Relaxed structures: Fm-3m K2Se(110) on P-421m BaTe3(001)

3 cells of K2Se(110) on 2 of BaTe3(001), with [001] along [100]; the film is strained by +4.4% and −1.6% in the plane and −0.8% along its normal. The learned potential PET-MAD placed the film on the substrate, for up to three pairs of terminations. DFT then relaxed up to 6 Å on each side of the interface, with the rest of the substrate held and the rest of the film rigid, and the same atoms of each slab alone.

The interface (20 Ba, 42 K, 21 Se and 60 Te atoms), relaxed in r2SCAN+rVV10:
143
Lattice="7.9709 0 0 0 15.9417 0 0 0 53.76" pbc="T T F"
Te 6.367 2.402 6.684
Te 1.576 5.581 6.685
Te 6.367 10.373 6.684
Te 1.576 13.551 6.685
Te 7.957 3.99 8.335
Te 7.957 11.961 8.335
Ba 7.967 0.017 8.769
Ba 3.975 4.002 8.77
Ba 7.967 7.987 8.769
Ba 3.975 11.973 8.77
Te 3.991 0.011 9.54
Te 3.991 7.982 9.54
Te 2.314 1.675 11.033
Te 5.655 6.306 11.031
Te 2.314 9.646 11.033
Te 5.655 14.277 11.031
Te 6.323 2.346 11.076
Te 1.638 5.632 11.074
Te 6.323 10.317 11.076
Te 1.638 13.603 11.074
Te 0 3.985 12.699
Te 0 11.956 12.699
Ba 0 0 13.236
Ba 3.985 3.985 13.236
Ba 0 7.971 13.236
Ba 3.985 11.956 13.236
Te 3.985 0 13.774
Te 3.985 7.971 13.774
Te 2.385 1.601 15.434
Te 5.586 6.37 15.434
Te 2.385 9.572 15.434
Te 5.586 14.341 15.434
Te 6.37 2.385 15.466
Te 1.601 5.586 15.466
Te 6.37 10.356 15.466
Te 1.601 13.557 15.466
Te 0 3.985 17.126
Te 0 11.956 17.126
Ba 0 0 17.663
Ba 3.985 3.985 17.663
Ba 0 7.971 17.663
Ba 3.985 11.956 17.663
Te 3.985 0 18.2
Te 3.985 7.971 18.2
Te 2.385 1.601 19.86
Te 6.37 2.385 19.892
Te 1.601 5.586 19.892
Te 5.586 6.37 19.86
Te 2.385 9.572 19.86
Te 6.37 10.356 19.892
Te 1.601 13.557 19.892
Te 5.586 14.341 19.86
Te 0 3.985 21.552
Te 0 11.956 21.552
Ba 0 0 22.089
Ba 3.985 3.985 22.089
Ba 0 7.971 22.089
Ba 3.985 11.956 22.089
Te 3.985 0 22.627
Te 3.985 7.971 22.627
Te 2.349 1.631 24.193
Te 6.307 2.337 24.231
Te 2.336 9.607 24.204
Te 5.634 6.405 24.308
Te 5.557 14.306 24.33
Te 1.638 5.704 24.447
Te 6.352 10.264 24.364
Te 1.628 13.574 24.527
Te 0.024 3.898 25.832
Te 7.885 11.935 25.967
Ba 4.137 3.975 26.494
Ba 7.893 0.138 26.592
Ba 4.012 11.704 26.559
Ba 0.055 8.163 26.871
Te 4.076 15.801 26.861
Te 4.362 7.85 27.11
Te 2.504 1.654 28.441
Te 7.013 4.334 28.777
Te 2.723 9.3 28.934
Te 5.819 14.557 29.011
K 5.012 6.859 30.545
K 1.121 11.774 30.848
K 4.904 1.3 30.901
K 1.061 6.638 30.904
Se 7.151 9.185 30.88
K 5.131 11.679 30.964
K 0.758 1.138 31.24
Se 6.907 3.993 31.374
Se 7.217 14.247 31.465
Se 3.038 6.599 33.603
K 5.11 9.175 33.593
K 1.075 9.257 33.608
Se 3.035 1.288 33.687
Se 3.11 11.835 33.654
K 5.009 14.517 33.73
K 1.131 3.978 33.77
K 4.892 3.991 33.797
K 1.228 14.457 33.858
K 1.064 1.264 36.343
K 5.049 1.264 36.343
Se 7.042 3.921 36.343
K 1.064 6.578 36.343
K 5.049 6.578 36.343
Se 7.042 9.235 36.343
K 1.064 11.892 36.343
K 5.049 11.892 36.343
Se 7.042 14.549 36.343
Se 3.056 1.264 39.022
K 1.064 3.921 39.022
K 5.049 3.921 39.022
Se 3.056 6.578 39.022
K 1.064 9.235 39.022
K 5.049 9.235 39.022
Se 3.056 11.892 39.022
K 1.064 14.549 39.022
K 5.049 14.549 39.022
K 1.064 1.264 41.7
K 5.049 1.264 41.7
Se 7.042 3.921 41.7
K 1.064 6.578 41.7
K 5.049 6.578 41.7
Se 7.042 9.235 41.7
K 1.064 11.892 41.7
K 5.049 11.892 41.7
Se 7.042 14.549 41.7
K 1.072 3.923 44.319
K 5.032 3.922 44.313
K 1.072 9.237 44.319
K 5.032 9.236 44.313
K 1.072 14.551 44.319
K 5.032 14.55 44.313
Se 3.051 1.267 44.462
Se 3.051 6.581 44.462
Se 3.051 11.895 44.462
Se 7.033 3.926 46.834
Se 7.033 9.24 46.834
Se 7.033 14.553 46.834
K 0.884 1.269 47.013
K 5.209 1.272 47.019
K 0.884 6.583 47.013
K 5.209 6.586 47.019
K 0.884 11.897 47.013
K 5.209 11.9 47.019

The strained slab of Fm-3m K2Se(110) alone (42 K and 21 Se atoms), relaxed in r2SCAN+rVV10:
63
Lattice="7.9709 0 0 0 15.9417 0 0 0 30.24" pbc="T T F"
K 5.222 1.333 7.121
K 0.904 6.653 7.148
K 5.231 6.651 7.121
K 0.898 11.961 7.148
K 5.218 11.967 7.131
K 0.903 1.332 7.16
Se 7.051 3.992 7.317
Se 7.048 9.31 7.327
Se 7.052 14.619 7.327
Se 3.074 1.335 9.698
Se 3.074 6.645 9.696
Se 3.077 11.96 9.699
K 1.108 3.994 9.825
K 5.044 3.991 9.837
K 1.109 9.306 9.829
K 5.046 9.302 9.844
K 1.11 14.618 9.827
K 5.048 14.622 9.84
K 1.093 1.331 12.443
K 5.078 1.331 12.443
Se 7.071 3.988 12.443
K 1.093 6.645 12.443
K 5.078 6.645 12.443
Se 7.071 9.302 12.443
K 1.093 11.958 12.443
K 5.078 11.958 12.443
Se 7.071 14.615 12.443
Se 3.086 1.331 15.122
K 1.093 3.988 15.122
K 5.078 3.988 15.122
Se 3.086 6.645 15.122
K 1.093 9.302 15.122
K 5.078 9.302 15.122
Se 3.086 11.958 15.122
K 1.093 14.615 15.122
K 5.078 14.615 15.122
K 1.093 1.331 17.8
K 5.078 1.331 17.8
Se 7.071 3.988 17.8
K 1.093 6.645 17.8
K 5.078 6.645 17.8
Se 7.071 9.302 17.8
K 1.093 11.958 17.8
K 5.078 11.958 17.8
Se 7.071 14.615 17.8
K 1.101 3.99 20.419
K 5.061 3.989 20.413
K 1.101 9.303 20.419
K 5.061 9.302 20.413
K 1.101 14.617 20.419
K 5.061 14.616 20.413
Se 3.08 1.333 20.562
Se 3.08 6.647 20.562
Se 3.08 11.961 20.562
Se 7.062 3.992 22.934
Se 7.062 9.306 22.934
Se 7.062 14.62 22.934
K 0.914 1.335 23.113
K 5.238 1.338 23.119
K 0.914 6.649 23.113
K 5.238 6.652 23.119
K 0.914 11.963 23.113
K 5.238 11.966 23.119
